Relaxed structures from a DFT study of interstitial H in amorphous In-Ga-Zn oxide (In:Ga:Zn = 3:1:1)

They can include metastable forms and reference structures, such as a clean host or a free molecule. Learned potentials proposed many of the starting structures, and made any amorphous part.

A periodic cell (Ga14HIn42O98Zn14, charge -1), relaxed in r2SCAN:
169
Lattice="13.0672 0 0 0 13.0672 0 0 0 13.0672" pbc="T T T"
O 4.238 11.168 0.047
O 3.605 5.394 0.104
Ga 5.439 1.978 0.205
Ga 0.048 8.687 0.272
Ga 12.533 3.751 0.427
O 0.201 10.455 0.397
O 6.56 9.432 0.456
O 6.938 2.846 0.816
O 11.876 1.967 0.923
O 1.199 3.061 0.89
O 6.622 6.498 0.868
In 2.49 7.139 0.999
O 9.279 1.067 1.233
In 7.983 8.125 1.265
In 4.644 9.524 1.305
O 9.22 4.225 1.423
O 2.493 0.228 1.463
O 5.543 0.704 1.506
In 9.701 11.259 1.521
Zn 4.232 12.418 1.465
In 2.888 4.009 1.627
In 7.243 4.728 1.606
In 0.371 12.205 1.678
O 11.898 4.901 1.782
O 0.532 7.869 1.807
In 7.459 0.881 2.171
Ga 10.894 1.102 2.205
O 9.557 9.293 2.19
O 11.315 12.357 2.166
O 2.142 5.714 2.494
O 3.155 8.553 2.527
O 7.908 11.816 2.477
Ga 10.145 5.197 2.677
O 8.716 6.669 2.759
O 4.923 11.05 2.827
In 0.118 6.12 3.012
O 3.687 2.823 3.091
O 6.759 8.735 3.05
Zn 1.187 9.217 3.091
Ga 6.738 10.565 3.169
O 0.426 0.654 3.31
O 0.928 11.025 3.305
In 2.469 1.154 3.373
O 6.519 4.749 3.496
O 11.189 6.479 3.836
O 10.901 1.852 3.865
In 9.813 8.145 3.954
O 7.631 1.49 4.099
In 6.873 6.79 4.172
O 9.528 4.393 4.311
O 0.951 7.676 4.373
In 12.852 2.36 4.476
O 0.161 4.474 4.453
In 3.068 7.797 4.628
Zn 0.282 12.164 4.69
O 3.693 0.232 4.758
Zn 4.339 2.972 4.847
O 4.913 6.962 4.822
In 7.606 3.562 4.881
O 6.541 11.098 4.974
In 4.337 11.352 4.957
O 11.202 9.218 5.066
Zn 7.32 12.96 5.119
O 1.675 2.048 5.279
O 3.193 9.712 5.423
In 11.159 5.005 5.474
O 8.163 7.983 5.499
O 11.771 12.728 5.663
Zn 12.696 8.083 5.782
O 9.121 12.566 5.834
In 10.256 1.276 5.854
O 5.873 2.798 5.924
In 10.577 10.983 5.944
O 6.958 5.463 6.023
O 3.406 4.141 6.075
In 1.408 4.975 6.092
O 11.621 3.03 6.2
Zn 7.246 9.601 6.211
In 4.808 5.795 6.543
O 12.624 6.142 6.54
O 2.687 6.639 6.499
O 1.114 12.007 6.474
In 2.473 0.617 6.642
O 8.454 2.468 6.657
O 6.675 0.068 7.02
O 3.713 11.898 7.077
O 9.922 5.525 7.237
O 0.766 8.775 7.189
In 2.271 10.32 7.232
O 8.866 10.262 7.16
Ga 6.648 1.903 7.302
In 7.951 6.603 7.409
O 5.944 10.044 7.569
Zn 8.366 12.135 7.631
Zn 9.365 3.776 7.689
In 12.527 12.678 7.829
O 11.406 10.936 7.868
Zn 5.431 11.887 7.916
O 10.982 1.114 7.955
O 3.662 1.826 7.954
Zn 12.396 2.611 7.963
Ga 3.294 3.637 7.972
O 0.811 1.266 8.067
O 1.508 4.129 8.075
O 5.676 7.23 8.068
Zn 1.848 7.338 8.107
O 11.175 8.239 8.224
O 4.689 4.752 8.376
In 11.677 6.197 8.431
Ga 9.655 9.259 8.512
Ga 5.058 8.883 8.649
O 3.176 8.763 8.669
In 12.694 9.573 8.775
H 1.163 10.717 8.802
O 8.511 7.873 8.921
O 6.356 2.101 9.116
O 11.996 4.072 9.248
O 7.37 5.348 9.174
O 0.545 6.588 9.441
O 8.573 12.787 9.371
Zn 9.832 1.247 9.512
O 9.424 3.169 9.459
Ga 5.518 5.984 9.566
O 5.168 12.553 9.699
Zn 1.224 0.761 9.89
In 4.269 1.505 9.91
O 12.883 12.495 10.017
O 9.676 10.144 10.125
In 0.889 4.051 10.162
O 3.01 3.416 10.318
In 7.372 3.561 10.353
O 10.746 6.153 10.406
O 5.078 9.651 10.409
In 6.969 0.275 10.647
Ga 10.5 4.251 10.601
O 3.936 6.526 10.589
In 8.514 6.624 10.705
O 12.479 9.389 10.838
O 6.521 7.355 10.873
In 3.043 8.437 10.943
O 2.784 0.367 11.007
O 2.309 10.378 11.003
Ga 9.393 11.786 11.008
In 4.002 11.55 11.133
O 10.326 0.325 11.155
O 0.588 2.151 11.153
O 5.64 4.603 11.256
In 12.728 6.747 11.352
O 8.033 1.903 11.458
In 6.933 9.497 11.49
In 0.468 11.188 11.493
O 7.587 11.516 11.533
O 8.776 4.695 11.577
O 5.38 1.197 11.652
Ga 3.869 4.251 11.691
In 10.536 9.165 11.788
In 11.959 1.144 11.984
O 11.05 3.218 12.035
O 0.213 4.866 12.028
O 8.697 8.225 12.187
O 1.364 7.755 12.272
In 5.301 6.611 12.388
O 10.188 11.03 12.615
In 1.987 1.434 12.783
O 11.616 7.746 12.838
O 0.414 12.979 12.771
O 3.975 8.16 12.92
O 3.783 2.803 13.044
In 9.133 2.778 12.978

A periodic cell (Ga14HIn42O98Zn14, charge -1), relaxed in HSE06:
169
Lattice="13.0672 0 0 0 13.0672 0 0 0 13.0672" pbc="T T T"
O 4.244 11.176 0.039
O 3.61 5.385 0.098
Ga 5.462 1.998 0.193
Ga 0.054 8.68 0.251
Ga 12.533 3.762 0.423
O 0.192 10.448 0.389
O 6.55 9.428 0.479
O 6.932 2.892 0.809
O 1.205 3.069 0.847
O 11.892 1.978 0.939
O 6.618 6.497 0.854
In 2.487 7.132 0.992
O 9.275 1.146 1.25
In 7.968 8.116 1.279
In 4.624 9.535 1.29
O 5.598 0.683 1.442
O 9.21 4.285 1.399
O 2.506 0.24 1.467
In 9.715 11.218 1.542
Zn 4.247 12.429 1.458
In 2.878 4.001 1.615
In 7.237 4.751 1.625
In 0.353 12.203 1.676
O 11.902 4.901 1.787
O 0.531 7.858 1.788
O 11.296 12.373 2.133
In 7.477 0.858 2.17
Ga 10.889 1.118 2.207
O 9.553 9.271 2.202
O 2.116 5.7 2.452
O 3.152 8.549 2.519
O 7.923 11.801 2.473
Ga 10.14 5.207 2.678
O 8.706 6.674 2.778
O 4.926 11.041 2.819
In 0.116 6.118 3.01
O 3.657 2.829 3.094
O 6.78 8.732 3.071
Zn 1.192 9.211 3.061
Ga 6.736 10.559 3.164
O 0.433 0.657 3.305
O 0.885 11.015 3.286
In 2.468 1.147 3.377
O 6.538 4.76 3.513
O 11.185 6.475 3.834
O 10.926 1.828 3.882
In 9.797 8.135 3.967
O 7.609 1.479 4.084
In 6.866 6.797 4.201
O 9.537 4.381 4.302
O 0.96 7.672 4.355
In 12.863 2.364 4.484
O 0.171 4.473 4.469
In 3.068 7.815 4.632
O 3.667 0.198 4.746
Zn 0.287 12.166 4.688
Zn 4.338 3.016 4.842
O 4.898 6.961 4.826
In 7.614 3.553 4.875
O 6.53 11.095 4.967
In 4.341 11.347 4.955
O 11.174 9.215 5.069
Zn 7.336 12.954 5.13
O 1.671 2.022 5.278
O 3.197 9.719 5.424
In 11.158 5 5.468
O 8.16 7.976 5.51
O 11.769 12.698 5.669
Zn 12.697 8.086 5.765
O 9.134 12.553 5.845
In 10.281 1.246 5.858
O 5.884 2.79 5.906
O 6.94 5.471 6.035
In 10.581 10.966 5.974
O 3.393 4.163 6.076
In 1.396 5 6.112
O 11.615 3.028 6.201
Zn 7.248 9.603 6.231
O 12.607 6.139 6.534
O 2.674 6.651 6.494
O 1.122 12.015 6.473
In 2.474 0.611 6.642
O 8.468 2.459 6.63
In 4.795 5.823 6.559
O 6.685 0.068 7.028
O 3.713 11.899 7.072
O 9.926 5.501 7.232
O 0.755 8.798 7.169
In 2.267 10.33 7.228
O 8.872 10.261 7.182
Ga 6.666 1.906 7.286
In 7.958 6.561 7.425
O 5.949 10.05 7.593
Zn 8.373 12.138 7.647
Zn 9.436 3.722 7.673
In 12.541 12.669 7.831
O 10.993 1.103 7.949
O 11.426 10.935 7.873
Zn 5.422 11.895 7.926
O 3.642 1.833 7.962
Zn 12.412 2.602 7.957
Ga 3.285 3.643 7.956
O 0.815 1.255 8.074
O 1.506 4.141 8.086
O 5.665 7.235 8.082
Zn 1.845 7.375 8.1
O 11.167 8.244 8.229
O 4.657 4.774 8.373
In 11.666 6.208 8.425
Ga 9.642 9.241 8.528
O 3.179 8.784 8.673
Ga 5.06 8.888 8.666
In 12.692 9.561 8.777
H 1.183 10.684 8.806
O 8.522 7.836 8.918
O 6.366 2.117 9.09
O 12.008 4.067 9.249
O 7.347 5.351 9.189
O 0.505 6.662 9.416
O 8.572 12.792 9.39
Zn 9.85 1.234 9.526
O 9.439 3.161 9.456
Ga 5.505 5.984 9.57
O 5.167 12.566 9.719
Zn 1.221 0.742 9.906
In 4.271 1.511 9.9
O 12.936 12.44 9.983
O 9.66 10.132 10.136
In 0.882 4.003 10.173
O 2.993 3.414 10.345
In 7.375 3.556 10.338
O 10.744 6.139 10.394
O 5.082 9.659 10.425
Ga 10.506 4.247 10.597
O 3.953 6.57 10.588
In 6.973 0.287 10.653
In 8.502 6.625 10.718
O 12.463 9.414 10.835
O 6.53 7.374 10.896
O 2.806 0.382 11.022
In 3.053 8.451 10.951
O 2.315 10.381 11.022
Ga 9.384 11.776 11.017
O 10.38 0.282 11.142
In 3.997 11.55 11.131
O 0.566 2.124 11.162
O 5.629 4.611 11.239
In 12.733 6.74 11.331
O 8.06 1.91 11.448
In 6.925 9.501 11.522
In 0.467 11.178 11.494
O 7.573 11.519 11.523
O 5.418 1.292 11.608
O 8.771 4.694 11.554
Ga 3.881 4.22 11.711
In 10.529 9.164 11.79
In 11.944 1.154 12.031
O 11.037 3.222 12.048
O 0.196 4.861 11.999
O 8.698 8.222 12.202
O 1.369 7.749 12.262
In 5.294 6.61 12.381
O 10.145 11.005 12.632
In 1.983 1.421 12.787
O 11.629 7.746 12.801
O 0.407 12.972 12.778
O 3.97 8.152 12.93
In 9.104 2.828 12.977
O 3.792 2.793 13.062

A periodic cell (Ga14HIn42O98Zn14, charge -1), relaxed in r2SCAN:
169
Lattice="13.0672 0 0 0 13.0672 0 0 0 13.0672" pbc="T T T"
Ga 5.402 2.056 0.127
O 3.722 5.461 0.176
O 6.371 9.117 0.197
Ga 13.022 8.642 0.323
O 0.371 10.382 0.454
O 6.95 2.857 0.738
O 6.641 6.478 0.733
Ga 12.767 3.606 0.91
O 11.883 1.97 0.98
In 2.423 7.139 1.053
O 9.304 1.067 1.232
In 7.949 8.104 1.21
In 4.571 9.552 1.222
O 1.37 2.819 1.286
Zn 4.239 12.45 1.312
O 2.459 0.159 1.376
O 5.51 0.763 1.411
O 9.241 4.242 1.453
In 7.243 4.751 1.525
In 9.71 11.284 1.452
In 3.032 4.081 1.614
In 0.376 12.211 1.668
O 0.431 7.911 1.92
O 11.938 4.844 2.012
In 7.427 0.891 2.093
O 9.493 9.33 2.158
O 11.318 12.359 2.157
Ga 10.881 1.095 2.269
O 7.883 11.83 2.311
O 2.054 5.686 2.483
O 3.124 8.576 2.522
O 8.725 6.699 2.745
O 4.966 11.102 2.668
Ga 10.117 5.177 2.783
O 6.705 8.761 2.918
O 3.801 2.89 3.064
Zn 1.16 9.266 3.136
Ga 6.758 10.582 3.062
In 2.407 1.332 3.171
In 0.112 6.197 3.178
O 0.392 0.734 3.281
O 0.911 11.076 3.317
O 6.549 4.786 3.431
O 10.907 1.906 3.888
O 11.155 6.505 3.928
In 9.85 8.19 3.922
O 7.645 1.513 4.018
In 6.9 6.806 4.122
O 9.519 4.423 4.407
O 3.633 0.367 4.547
In 12.856 2.477 4.516
O 0.986 7.762 4.495
O 0.149 4.609 4.639
In 3.148 7.9 4.587
Zn 0.29 12.282 4.635
In 4.401 11.554 4.737
In 7.563 3.574 4.83
O 4.955 6.998 4.795
O 6.591 11.16 4.841
Zn 4.202 3.043 4.895
O 11.239 9.243 5.083
Zn 7.378 13.004 5.068
O 1.722 2.169 5.184
O 3.258 9.891 5.155
O 8.174 8.04 5.417
In 11.14 5.081 5.623
O 11.786 12.768 5.631
O 9.153 12.599 5.819
In 10.223 1.369 5.882
O 5.819 2.82 5.87
Zn 12.748 8.205 5.928
In 10.615 11.024 5.921
O 6.975 5.514 6.004
O 3.356 4.271 6.132
Zn 7.334 9.688 6.085
O 11.633 3.059 6.21
In 1.404 5.203 6.251
O 1.175 12.155 6.423
In 2.526 0.769 6.521
In 4.83 5.851 6.541
O 2.77 6.848 6.508
O 8.401 2.561 6.624
O 12.625 6.304 6.721
O 3.854 12.123 6.842
O 6.737 0.099 6.95
In 2.424 10.564 6.937
O 8.966 10.241 7.117
Ga 6.627 1.927 7.237
O 9.93 5.62 7.33
O 0.835 9.151 7.268
In 7.922 6.726 7.372
O 6.191 10.163 7.522
Zn 8.376 12.107 7.609
In 12.541 12.712 7.721
Zn 8.921 4.041 7.758
Zn 5.474 11.933 7.827
O 10.962 1.079 7.92
O 3.609 1.902 7.948
O 11.422 10.969 7.873
Zn 12.319 2.607 7.984
Zn 2.246 7.878 8.029
O 0.762 1.292 8.1
Ga 3.242 3.719 8.068
O 1.455 4.2 8.125
O 5.68 7.268 8.092
O 3.46 9.403 8.311
O 4.702 4.793 8.359
O 11.286 8.268 8.464
Ga 9.703 9.249 8.507
In 11.714 6.193 8.639
Ga 5.241 9.018 8.581
O 8.53 7.885 8.938
In 12.745 9.739 8.903
O 6.326 2.045 9.046
O 7.486 5.242 9.04
O 9.298 3.084 9.347
O 11.908 3.984 9.295
O 8.572 12.721 9.374
Zn 9.802 1.211 9.487
O 0.551 11.774 9.523
Ga 5.579 5.895 9.599
O 5.158 12.548 9.635
Zn 1.291 0.596 9.812
In 4.252 1.499 9.883
O 0.343 6.101 10.085
O 9.549 10.114 10.138
In 0.819 3.963 10.228
O 2.98 3.419 10.299
O 5.407 9.754 10.292
In 7.322 3.391 10.363
Ga 10.356 4.086 10.51
O 10.613 6.015 10.533
In 2.081 7.477 10.516
In 6.953 0.191 10.644
O 3.857 6.243 10.729
In 8.449 6.51 10.692
O 10.777 0.074 10.803
O 6.458 7.196 10.775
O 2.817 0.241 10.982
O 12.471 9.483 10.951
In 4.07 11.332 10.956
Ga 9.482 11.811 10.978
O 0.622 1.994 11.104
O 5.682 4.478 11.099
O 2.345 10.101 11.189
O 8.197 1.712 11.397
In 7.148 9.556 11.373
O 5.451 1.318 11.558
Ga 3.895 4.438 11.583
O 8.663 4.566 11.581
In 0.515 11.177 11.569
In 10.527 9.131 11.733
O 7.717 11.583 11.676
O 10.866 3.026 11.897
In 12.343 6.227 11.907
In 11.907 1.234 12.039
H 2.668 9.637 11.994
O 8.686 8.184 12.119
O 0.196 4.48 12.409
In 5.202 6.981 12.402
O 1.089 7.443 12.423
O 10.289 11.019 12.58
In 2.038 1.394 12.725
O 0.336 12.947 12.713
O 3.663 8.286 12.879
In 9.077 2.787 12.985
O 3.739 2.852 12.953
O 11.448 7.755 12.99
O 4.276 11.188 12.98

A periodic cell (Ga14HIn42O98Zn14, charge -1), relaxed in HSE06:
169
Lattice="13.0672 0 0 0 13.0672 0 0 0 13.0672" pbc="T T T"
Ga 5.422 2.073 0.085
O 3.666 5.407 0.174
Ga 13.029 8.641 0.304
O 6.509 9.386 0.431
O 0.328 10.389 0.443
O 6.918 2.918 0.741
O 6.62 6.523 0.789
Ga 12.746 3.623 0.891
O 11.866 1.992 0.965
In 2.431 7.141 1.052
O 9.271 1.143 1.23
O 1.345 2.83 1.242
In 4.568 9.557 1.214
O 5.544 0.753 1.346
In 7.958 8.119 1.275
Zn 4.245 12.456 1.301
O 2.46 0.179 1.381
O 9.23 4.284 1.419
In 9.714 11.251 1.474
In 2.997 4.052 1.612
In 7.245 4.786 1.56
In 0.354 12.225 1.659
O 0.45 7.91 1.895
O 11.941 4.844 2.026
In 7.423 0.87 2.087
O 11.292 12.393 2.111
Ga 10.854 1.122 2.238
O 9.533 9.318 2.188
O 7.909 11.826 2.345
O 2.041 5.677 2.455
O 3.13 8.575 2.521
O 8.746 6.696 2.748
O 4.974 11.091 2.663
Ga 10.114 5.201 2.757
O 6.785 8.738 3.037
O 3.755 2.902 3.089
Zn 1.185 9.27 3.115
Ga 6.763 10.562 3.053
In 2.399 1.323 3.189
In 0.127 6.207 3.16
O 0.389 0.747 3.266
O 0.86 11.073 3.287
O 6.591 4.797 3.47
O 10.922 1.885 3.888
O 11.181 6.532 3.903
In 9.843 8.189 3.948
O 7.637 1.489 3.999
In 6.915 6.809 4.195
O 9.549 4.448 4.393
O 3.603 0.331 4.53
In 12.835 2.489 4.519
O 1.008 7.758 4.476
O 0.153 4.61 4.65
In 3.162 7.909 4.591
Zn 0.305 12.295 4.622
In 4.41 11.538 4.723
In 7.617 3.556 4.824
O 4.951 6.996 4.827
O 6.571 11.138 4.84
Zn 4.281 3.121 4.883
O 11.254 9.231 5.085
O 3.235 9.901 5.134
Zn 7.391 12.969 5.058
O 1.663 2.138 5.201
O 8.233 7.998 5.441
In 11.195 5.145 5.56
O 11.787 12.732 5.625
In 10.251 1.244 5.826
O 9.162 12.514 5.796
O 5.884 2.815 5.858
Zn 12.786 8.222 5.926
In 10.628 10.974 5.946
O 6.947 5.517 6.039
O 3.364 4.292 6.128
Zn 7.346 9.628 6.112
O 11.536 3.105 6.241
In 1.418 5.225 6.256
O 1.184 12.171 6.413
In 2.544 0.763 6.5
O 8.483 2.463 6.542
O 2.755 6.869 6.514
In 4.814 5.905 6.601
O 12.645 6.314 6.72
O 3.864 12.123 6.808
O 6.764 0.093 6.946
In 2.422 10.581 6.915
O 8.985 10.203 7.139
Ga 6.694 1.921 7.221
O 9.998 5.524 7.325
O 0.834 9.187 7.284
Zn 9.606 3.654 7.548
In 8.02 6.484 7.454
O 6.217 10.163 7.55
Zn 8.37 12.058 7.61
In 12.553 12.716 7.71
Zn 5.473 11.937 7.809
O 10.974 1.098 7.896
O 3.592 1.901 7.934
Zn 12.407 2.611 7.947
O 11.456 10.988 7.858
Ga 3.229 3.715 8.047
Zn 2.271 7.932 8.043
O 0.773 1.272 8.098
O 1.43 4.168 8.098
O 5.556 7.297 8.175
O 3.461 9.481 8.303
O 4.658 4.803 8.385
O 11.292 8.256 8.444
Ga 9.677 9.182 8.519
In 11.733 6.194 8.638
Ga 5.225 9.064 8.622
O 8.549 7.793 8.92
In 12.719 9.743 8.911
O 6.332 2.068 9.012
O 7.346 5.335 9.171
O 9.295 3.102 9.315
O 11.892 3.976 9.269
O 8.576 12.736 9.357
Zn 9.816 1.209 9.495
O 0.504 11.795 9.545
Ga 5.516 5.959 9.623
O 5.146 12.568 9.617
Zn 1.262 0.59 9.833
In 4.244 1.491 9.853
O 0.342 6.073 10.076
O 9.615 10.104 10.113
In 0.793 3.951 10.225
O 2.941 3.391 10.291
In 7.303 3.461 10.284
O 5.385 9.812 10.328
Ga 10.327 4.11 10.507
O 10.612 6.024 10.519
In 2.076 7.45 10.501
In 6.953 0.227 10.607
O 3.819 6.19 10.744
In 8.393 6.549 10.738
O 10.735 0.078 10.842
O 6.408 7.279 10.872
O 12.452 9.488 10.95
O 2.813 0.262 10.977
In 4.054 11.381 10.96
Ga 9.452 11.789 10.954
O 0.595 1.997 11.112
O 5.665 4.489 11.191
O 2.327 10.169 11.192
O 8.131 1.785 11.362
O 5.428 1.313 11.527
O 8.655 4.596 11.549
In 7.038 9.572 11.515
Ga 3.864 4.371 11.575
In 0.48 11.181 11.57
O 7.682 11.592 11.605
In 10.5 9.14 11.746
O 10.813 3.009 11.869
In 12.335 6.246 11.874
In 11.884 1.245 12.043
H 2.639 9.719 11.994
O 8.651 8.213 12.147
O 0.133 4.49 12.383
In 5.167 6.785 12.427
O 1.111 7.45 12.414
O 10.216 11.005 12.589
In 2.027 1.386 12.724
O 0.321 12.954 12.711
O 3.767 8.217 12.922
O 3.727 2.821 12.954
In 9.018 2.826 12.954
O 11.459 7.761 12.959
O 4.219 11.174 12.98
